Relaxed surfaces of GaCu3Te4 (I-42m)

Miller indices refer to the conventional cell with roughly a = 5.9 Å, c = 11.8 Å. A slab's termination, or an adsorbate's site, needn't be the most stable one. Unless it was free, the lattice is the bulk crystal's, which may come from another functional.

A (116) slab (18 Cu, 6 Ga and 24 Te atoms), relaxed in r2SCAN+rVV10 with the first 16 atoms held:
48
Lattice="8.3025 0 0 0 13.8018 0 0 0 23.7159" pbc="T T F"
Cu 2.076 1.974 10.709
Cu 6.227 1.974 10.709
Cu 0 8.875 10.709
Ga 4.151 8.875 10.709
Te 2.136 4.471 11.121
Te 6.166 4.471 11.121
Te 0 11.351 11.218
Te 4.151 11.46 11.165
Ga 0 5.129 12.498
Cu 4.151 5.129 12.498
Cu 2.076 12.03 12.498
Cu 6.227 12.03 12.498
Te 2.015 0.725 12.91
Te 6.288 0.725 12.91
Te 4.151 7.605 13.007
Te 0 7.715 12.955
Te 3.92 5.176 7.108
Te 7.689 4.207 7.289
Te 6.323 12.071 7.276
Te 2.18 12.196 7.266
Ga 5.333 3.212 7.95
Cu 5.958 5.581 8.77
Cu 2.946 10.418 8.8
Ga 0.099 12.46 8.792
Cu 4.277 12.578 8.769
Cu 1.135 3.451 8.909
Cu 2.336 5.653 8.938
Cu 5.489 10.375 8.881
Te 2.001 8.152 9.335
Te 4.201 1.279 9.351
Te 6.306 8.057 9.357
Te 8.3 1.248 9.519
Cu 8.289 1.342 14.349
Ga 4.194 1.479 14.284
Cu 6.224 7.947 14.428
Cu 2.075 8.095 14.414
Te 6.038 10.564 14.614
Te 8.291 3.876 14.781
Te 4.141 4.093 14.823
Te 2.11 10.784 14.769
Cu 2.015 5.37 15.232
Cu 6.271 5.363 15.274
Ga 8.127 11.803 15.395
Cu 4.172 11.975 15.498
Te 7.657 0.25 16.597
Te 4.77 0.268 16.628
Te 1.42 7.267 16.726
Te 6.92 7.253 16.761
